Relaxed structures from a DFT study of interstitial N at the 1/2⟨111⟩ 71° mixed dislocation in W (Im-3m)

They can include metastable forms and reference structures, such as a clean host or a free molecule. Learned potentials proposed many of the starting structures, and made any amorphous part.

The defect in the dipole's cell (NW609), relaxed in PBEsol with the first 417 atoms held:
610
Lattice="37.532 0 -0.4553 1.2473 31.2353 0.4388 0 0 8.1959" pbc="T T T"
W 36.922 8.81 -0.157
W 33.022 10.916 -0.154
W 36.726 13.341 -0.213
W 33.29 2.059 -0.055
W 29.279 4.149 -0.1
W 21.42 4.219 -0.142
W 37.208 4.397 -0.07
W 25.363 6.362 -0.116
W 33.159 6.452 -0.11
W 17.566 6.561 -0.118
W 29.231 8.595 -0.12
W 21.526 8.669 -0.101
W 25.385 10.83 -0.106
W 17.797 11.057 -0.054
W 29.192 13.066 -0.135
W 21.614 13.177 -0.065
W 37.399 0.061 0.01
W 13.908 8.953 -0.039
W 6.756 9.249 0.12
W 10.371 11.446 0.058
W 6.653 13.708 0.131
W 2.994 11.273 0.212
W 3.523 6.744 0.343
W 3.838 2.419 0.469
W 7.911 0.322 0.568
W 7.907 4.784 0.565
W 15.943 0.062 0.672
W 20.04 2.066 0.737
W 11.978 2.424 0.666
W 35.546 11.012 0.735
W 35.432 15.554 0.689
W 24.043 4.155 0.781
W 31.907 4.207 0.823
W 16.131 4.413 0.751
W 27.957 6.356 0.797
W 20.171 6.474 0.792
W 35.771 6.537 0.798
W 12.288 6.76 0.789
W 24.091 8.611 0.802
W 31.803 8.641 0.783
W 16.423 8.842 0.838
W 27.934 10.818 0.79
W 20.313 10.959 0.836
W 24.13 13.098 0.822
W 31.718 13.124 0.751
W 35.968 2.169 0.872
W 12.826 11.303 0.92
W 16.62 13.393 0.892
W 20.399 15.504 0.876
W 16.709 17.959 0.935
W 9.076 9.259 1.008
W 9.16 13.718 0.997
W 12.926 15.843 0.955
W 9.161 18.182 1.005
W 5.337 20.39 1.029
W 12.977 20.359 0.983
W 1.452 22.523 1.033
W 9.16 22.655 1.008
W 13.052 24.835 1.013
W 5.264 24.85 1.003
W 1.271 26.945 0.972
W 17.036 26.93 1.043
W 9.16 27.111 1.008
W 5.193 29.272 0.968
W 13.122 29.267 1.047
W 5.451 11.428 1.072
W 1.678 13.475 1.123
W 5.385 15.907 1.051
W 1.591 18.018 1.079
W 1.912 8.925 1.174
W 2.36 4.516 1.311
W 6.277 6.861 1.318
W 2.561 0.18 1.399
W 6.558 2.53 1.437
W 10.575 0.283 1.526
W 14.682 2.297 1.61
W 10.719 4.663 1.593
W 34.229 13.221 1.635
W 37.92 15.684 1.569
W 26.66 4.128 1.707
W 18.784 4.309 1.671
W 34.549 4.293 1.742
W 22.768 6.404 1.702
W 30.556 6.389 1.712
W 14.949 6.658 1.708
W 26.66 8.584 1.707
W 18.968 8.748 1.732
W 34.368 8.715 1.682
W 30.483 10.849 1.685
W 22.843 10.88 1.731
W 26.659 13.057 1.709
W 11.452 9.096 1.848
W 15.3 11.17 1.795
W 19.111 13.28 1.779
W 15.421 15.735 1.838
W 7.911 11.514 1.931
W 11.654 13.638 1.864
W 7.902 15.95 1.929
W 11.69 18.141 1.892
W 15.507 20.279 1.878
W 7.886 20.421 1.924
W 4.017 22.598 1.932
W 11.729 22.629 1.912
W 15.649 24.765 1.923
W 7.863 24.883 1.917
W 3.912 27.032 1.891
W 11.777 27.084 1.933
W 7.839 29.327 1.903
W 4.376 9.074 2.019
W 4.16 13.613 1.998
W 4.102 18.114 1.963
W 15.78 29.173 1.978
W 0.517 11.131 2.072
W 0.861 6.637 2.158
W 5.245 0.282 2.342
W 1.129 2.289 2.257
W 5.096 4.655 2.27
W 9.261 2.533 2.429
W 13.256 0.18 2.469
W 17.369 2.176 2.541
W 9.531 6.867 2.54
W 36.726 13.341 2.519
W 36.627 17.897 2.471
W 29.279 4.149 2.632
W 21.42 4.219 2.59
W 13.451 4.529 2.555
W 25.363 6.362 2.616
W 33.159 6.452 2.622
W 17.566 6.561 2.614
W 29.231 8.595 2.612
W 21.526 8.669 2.631
W 36.922 8.81 2.575
W 25.385 10.83 2.626
W 33.022 10.916 2.578
W 29.192 13.066 2.597
W 37.399 0.061 2.742
W 33.29 2.059 2.677
W 37.208 4.397 2.662
W 13.908 8.953 2.693
W 17.797 11.057 2.678
W 21.614 13.177 2.667
W 14.137 13.515 2.74
W 17.91 15.619 2.723
W 10.371 11.446 2.79
W 10.42 15.925 2.807
W 14.206 18.062 2.78
W 6.628 18.173 2.849
W 10.435 20.409 2.82
W 6.588 22.644 2.835
W 14.294 22.57 2.815
W 2.66 24.786 2.824
W 10.456 24.877 2.831
W 6.541 27.09 2.815
W 2.529 29.18 2.769
W 10.478 29.326 2.844
W 6.756 9.249 2.852
W 2.994 11.273 2.944
W 6.653 13.708 2.863
W 2.88 15.809 2.904
W 2.798 20.323 2.869
W 14.401 27.02 2.856
W 3.523 6.744 3.075
W 3.838 2.419 3.201
W 7.911 0.322 3.3
W 7.907 4.784 3.297
W 15.943 0.062 3.404
W 11.978 2.424 3.398
W 35.432 15.554 3.421
W 20.04 2.066 3.469
W 24.043 4.155 3.513
W 16.131 4.413 3.483
W 27.957 6.356 3.529
W 20.171 6.474 3.524
W 35.771 6.537 3.53
W 12.288 6.76 3.521
W 24.091 8.611 3.534
W 31.803 8.641 3.515
W 27.934 10.818 3.522
W 35.546 11.012 3.467
W 31.718 13.124 3.483
W 35.968 2.169 3.604
W 31.907 4.207 3.555
W 16.423 8.842 3.57
W 20.313 10.959 3.568
W 24.13 13.098 3.554
W 16.62 13.393 3.624
W 20.399 15.504 3.608
W 9.076 9.259 3.741
W 12.826 11.303 3.652
W 9.16 13.718 3.729
W 12.926 15.843 3.687
W 16.709 17.959 3.667
W 9.161 18.182 3.737
W 12.977 20.359 3.715
W 9.16 22.655 3.74
W 13.052 24.835 3.745
W 5.264 24.85 3.735
W 1.271 26.945 3.704
W 9.16 27.111 3.74
W 5.193 29.272 3.7
W 5.451 11.428 3.804
W 5.385 15.907 3.783
W 1.591 18.018 3.811
W 5.337 20.39 3.761
W 1.452 22.523 3.765
W 17.036 26.93 3.775
W 13.122 29.267 3.779
W 1.912 8.925 3.906
W 1.678 13.475 3.855
W 2.36 4.516 4.043
W 6.277 6.861 4.05
W 2.561 0.18 4.131
W 6.558 2.53 4.169
W 10.576 0.283 4.258
W 14.682 2.297 4.342
W 10.719 4.663 4.325
W 37.92 15.684 4.301
W 26.66 4.128 4.439
W 18.784 4.309 4.403
W 22.768 6.404 4.434
W 30.556 6.389 4.444
W 14.949 6.658 4.44
W 26.66 8.584 4.439
W 34.368 8.715 4.414
W 30.483 10.849 4.417
W 26.659 13.057 4.441
W 34.229 13.221 4.367
W 34.549 4.293 4.474
W 18.968 8.748 4.464
W 22.843 10.88 4.463
W 15.3 11.17 4.526
W 19.111 13.28 4.511
W 11.452 9.096 4.58
W 11.655 13.638 4.596
W 15.421 15.735 4.57
W 11.69 18.141 4.624
W 15.507 20.279 4.61
W 11.729 22.629 4.644
W 7.863 24.883 4.649
W 3.912 27.032 4.623
W 7.839 29.327 4.635
W 7.911 11.514 4.663
W 4.16 13.613 4.73
W 7.902 15.95 4.661
W 4.102 18.114 4.695
W 7.886 20.421 4.656
W 4.017 22.598 4.664
W 15.649 24.765 4.655
W 11.777 27.084 4.665
W 15.78 29.173 4.71
W 4.376 9.074 4.751
W 0.517 11.131 4.804
W 0.861 6.637 4.89
W 1.129 2.289 4.989
W 5.096 4.655 5.002
W 5.245 0.282 5.074
W 13.256 0.18 5.201
W 9.261 2.533 5.161
W 36.627 17.897 5.203
W 17.369 2.176 5.273
W 21.42 4.219 5.322
W 13.451 4.529 5.287
W 25.363 6.362 5.348
W 17.566 6.561 5.346
W 9.53 6.866 5.272
W 29.231 8.595 5.344
W 36.922 8.81 5.307
W 33.022 10.916 5.31
W 29.192 13.066 5.329
W 36.726 13.341 5.251
W 33.29 2.059 5.409
W 29.279 4.149 5.364
W 37.207 4.397 5.394
W 33.159 6.452 5.354
W 21.526 8.669 5.363
W 13.908 8.953 5.425
W 25.385 10.83 5.358
W 17.797 11.057 5.41
W 21.614 13.177 5.399
W 37.399 0.061 5.474
W 10.371 11.446 5.522
W 14.137 13.515 5.472
W 17.91 15.619 5.455
W 10.42 15.925 5.539
W 14.206 18.062 5.511
W 14.294 22.57 5.547
W 6.541 27.09 5.547
W 2.529 29.18 5.501
W 6.756 9.249 5.584
W 6.653 13.708 5.595
W 2.88 15.809 5.636
W 6.628 18.173 5.581
W 2.798 20.323 5.601
W 10.435 20.409 5.552
W 6.588 22.644 5.567
W 2.66 24.786 5.556
W 10.456 24.877 5.563
W 14.401 27.02 5.588
W 10.478 29.326 5.576
W 2.994 11.273 5.676
W 3.523 6.744 5.807
W 3.838 2.419 5.933
W 7.911 0.322 6.032
W 7.907 4.784 6.029
W 15.943 0.062 6.136
W 11.978 2.424 6.13
W 20.04 2.066 6.201
W 24.043 4.155 6.245
W 16.131 4.413 6.215
W 31.803 8.641 6.246
W 35.546 11.012 6.199
W 31.718 13.124 6.215
W 35.432 15.554 6.153
W 35.968 2.169 6.336
W 31.907 4.207 6.287
W 27.957 6.356 6.261
W 20.171 6.474 6.256
W 35.771 6.537 6.262
W 12.288 6.76 6.253
W 24.091 8.611 6.266
W 16.423 8.842 6.302
W 27.934 10.818 6.254
W 20.313 10.959 6.3
W 24.13 13.098 6.286
W 20.399 15.504 6.34
W 12.826 11.303 6.384
W 16.62 13.393 6.356
W 12.926 15.843 6.419
W 16.709 17.959 6.399
W 12.977 20.359 6.447
W 1.271 26.945 6.436
W 5.193 29.272 6.432
W 9.076 9.26 6.472
W 5.451 11.428 6.536
W 9.16 13.718 6.46
W 5.385 15.907 6.515
W 1.591 18.018 6.543
W 9.161 18.182 6.469
W 5.337 20.39 6.493
W 1.452 22.523 6.497
W 9.16 22.655 6.472
W 13.052 24.835 6.477
W 5.264 24.85 6.467
W 17.036 26.93 6.507
W 9.16 27.111 6.472
W 13.122 29.267 6.511
W 1.912 8.925 6.638
W 1.678 13.475 6.587
W 2.36 4.516 6.775
W 6.277 6.861 6.782
W 2.561 0.18 6.863
W 6.558 2.53 6.901
W 10.575 0.283 6.99
W 37.92 15.684 7.033
W 14.682 2.297 7.074
W 18.784 4.309 7.135
W 10.719 4.663 7.057
W 34.368 8.715 7.146
W 30.483 10.849 7.149
W 34.229 13.221 7.099
W 26.66 4.128 7.171
W 34.549 4.293 7.206
W 22.768 6.404 7.166
W 30.556 6.389 7.176
W 14.949 6.658 7.172
W 26.66 8.584 7.171
W 18.968 8.748 7.196
W 22.843 10.88 7.195
W 26.659 13.057 7.173
W 19.111 13.28 7.243
W 11.452 9.096 7.312
W 15.3 11.17 7.259
W 11.654 13.638 7.328
W 15.421 15.735 7.302
W 15.507 20.279 7.342
W 7.911 11.514 7.395
W 7.902 15.95 7.393
W 4.102 18.114 7.427
W 11.69 18.141 7.356
W 7.886 20.421 7.388
W 4.017 22.598 7.396
W 11.729 22.629 7.376
W 15.649 24.765 7.387
W 7.863 24.883 7.381
W 3.912 27.032 7.355
W 11.777 27.084 7.397
W 15.78 29.173 7.442
W 7.839 29.327 7.367
W 4.376 9.074 7.483
W 0.517 11.131 7.536
W 4.16 13.613 7.462
W 0.861 6.637 7.622
W 1.129 2.289 7.721
W 5.096 4.655 7.734
W 5.245 0.282 7.806
W 13.256 0.18 7.933
W 9.261 2.532 7.893
W 36.627 17.897 7.935
W 17.369 2.176 8.005
W 13.451 4.529 8.019
W 9.531 6.866 8.004
W 14.137 13.515 8.204
W 17.91 15.619 8.187
W 14.206 18.062 8.244
W 2.529 29.18 8.234
W 10.42 15.925 8.271
W 6.628 18.173 8.313
W 2.798 20.323 8.333
W 10.435 20.409 8.284
W 6.588 22.644 8.299
W 14.294 22.57 8.279
W 2.66 24.786 8.288
W 10.456 24.877 8.295
W 14.401 27.02 8.32
W 6.541 27.09 8.279
W 10.478 29.326 8.308
W 2.88 15.809 8.368
W 25.342 1.91 -0.13
W 26.28 24.39 0.181
W 22.348 26.716 0.16
W 22.562 31.063 0.246
W 26.56 28.692 0.287
W 30.741 26.587 0.443
W 30.571 30.95 0.371
W 34.696 28.955 0.455
W 35.31 20.105 0.638
W 34.978 24.604 0.553
W 31.662 17.625 0.712
W 31.47 22.162 0.673
W 27.979 1.907 0.811
W 27.918 15.29 0.784
W 27.907 19.733 0.78
W 24.168 17.605 0.85
W 20.518 20.068 0.923
W 24.366 22.155 0.878
W 16.849 22.489 0.983
W 20.85 24.581 1.009
W 25.061 26.588 1.124
W 21.129 28.948 1.107
W 25.247 30.952 1.19
W 29.251 28.688 1.273
W 33.258 31.061 1.314
W 29.693 24.334 1.397
W 33.476 26.728 1.399
W 37.387 29.073 1.387
W 37.809 20.225 1.522
W 33.926 22.31 1.531
W 37.587 24.702 1.459
W 34.144 17.761 1.589
W 30.373 19.811 1.638
W 22.7 1.971 1.667
W 30.624 1.965 1.746
W 30.435 15.331 1.661
W 26.661 17.526 1.715
W 26.761 22.03 1.708
N 27.63 24.117 1.749
W 22.894 15.397 1.759
W 19.201 17.845 1.823
W 22.993 19.939 1.797
W 19.389 22.394 1.88
W 23.472 24.48 1.924
W 19.678 26.83 1.965
W 19.875 31.18 2.043
W 27.887 26.336 2.137
W 23.829 28.823 2.052
W 27.908 30.904 2.144
W 31.983 28.818 2.243
W 35.954 31.179 2.249
W 36.152 26.846 2.329
W 36.439 22.426 2.414
W 32.357 24.491 2.364
W 32.94 15.429 2.541
W 32.833 19.963 2.495
W 25.342 1.909 2.602
W 25.4 15.316 2.639
W 29.167 17.533 2.579
W 29.093 21.973 2.576
W 21.684 17.724 2.706
W 25.451 19.802 2.654
W 18.021 20.18 2.77
W 21.898 22.284 2.76
W 18.245 24.677 2.834
W 22.344 26.717 2.899
W 18.447 29.066 2.906
W 26.005 24.348 2.984
W 26.563 28.688 3.015
W 22.563 31.062 2.979
W 30.57 30.949 3.101
W 30.747 26.576 3.169
W 34.696 28.955 3.187
W 34.977 24.604 3.288
W 31.662 17.625 3.445
W 35.309 20.106 3.371
W 31.466 22.161 3.405
W 27.979 1.908 3.542
W 27.918 15.29 3.516
W 27.907 19.728 3.508
W 24.166 17.604 3.584
W 24.353 22.134 3.611
W 20.516 20.066 3.656
W 16.848 22.489 3.716
W 20.847 24.58 3.744
W 21.128 28.95 3.839
W 25.054 26.606 3.873
W 25.246 30.953 3.92
W 29.253 28.68 3.997
W 33.258 31.06 4.045
W 33.475 26.729 4.134
W 37.387 29.073 4.118
W 29.695 24.347 4.182
W 37.587 24.702 4.191
W 34.144 17.762 4.321
W 37.809 20.225 4.254
W 33.922 22.312 4.264
W 22.7 1.971 4.399
W 30.435 15.331 4.393
W 26.661 17.525 4.447
W 30.373 19.813 4.365
W 26.737 21.97 4.445
W 30.625 1.966 4.477
W 22.894 15.396 4.491
W 22.99 19.934 4.532
W 19.201 17.845 4.555
W 19.389 22.394 4.612
W 23.46 24.477 4.683
W 19.678 26.829 4.698
W 23.83 28.826 4.788
W 19.874 31.18 4.776
W 27.913 26.416 4.868
W 27.91 30.906 4.874
W 31.985 28.822 4.973
W 35.954 31.179 4.98
W 36.439 22.426 5.146
W 32.326 24.495 5.099
W 36.153 26.847 5.061
W 32.831 19.964 5.227
W 25.343 1.909 5.333
W 32.94 15.429 5.272
W 29.168 17.533 5.311
W 29.071 21.993 5.303
W 25.4 15.315 5.371
W 21.684 17.724 5.439
W 25.449 19.797 5.391
W 18.02 20.18 5.502
W 21.901 22.282 5.495
W 26.248 24.371 5.632
W 18.246 24.677 5.566
W 22.349 26.721 5.63
W 18.447 29.066 5.638
W 26.559 28.696 5.746
W 22.562 31.064 5.711
W 30.57 30.95 5.832
W 30.751 26.596 5.914
W 34.696 28.955 5.918
W 34.977 24.604 6.016
W 35.309 20.106 6.102
W 31.459 22.164 6.137
W 27.918 15.291 6.248
W 31.662 17.625 6.176
W 27.91 19.722 6.242
W 27.979 1.908 6.274
W 24.168 17.605 6.315
W 24.359 22.144 6.345
W 20.517 20.067 6.388
W 16.849 22.489 6.447
W 20.85 24.582 6.479
W 25.079 26.576 6.592
W 21.129 28.95 6.572
W 29.264 28.701 6.733
W 25.247 30.952 6.653
W 33.258 31.061 6.778
W 29.587 24.368 6.869
W 37.586 24.702 6.923
W 33.474 26.728 6.865
W 37.387 29.073 6.851
W 37.809 20.225 6.987
W 33.922 22.313 6.995
W 22.7 1.971 7.132
W 30.435 15.331 7.125
W 34.144 17.761 7.052
W 30.374 19.809 7.098
W 30.623 1.965 7.21
W 22.894 15.396 7.223
W 26.66 17.525 7.181
W 26.753 21.991 7.164
W 19.2 17.845 7.287
W 22.993 19.937 7.263
W 19.39 22.393 7.344
W 23.506 24.479 7.389
W 19.681 26.831 7.429
W 23.833 28.821 7.518
W 19.874 31.18 7.507
W 27.935 26.469 7.576
W 27.908 30.91 7.609
W 31.988 28.826 7.708
W 35.954 31.179 7.713
W 32.339 24.493 7.824
W 36.152 26.846 7.793
W 36.438 22.427 7.877
W 32.94 15.429 8.004
W 29.168 17.532 8.045
W 32.833 19.961 7.959
W 29.093 21.955 8.022
W 25.4 15.315 8.103
W 25.452 19.809 8.128
W 21.684 17.724 8.171
W 18.021 20.18 8.234
W 21.902 22.286 8.225
W 18.247 24.677 8.298
W 18.447 29.066 8.37
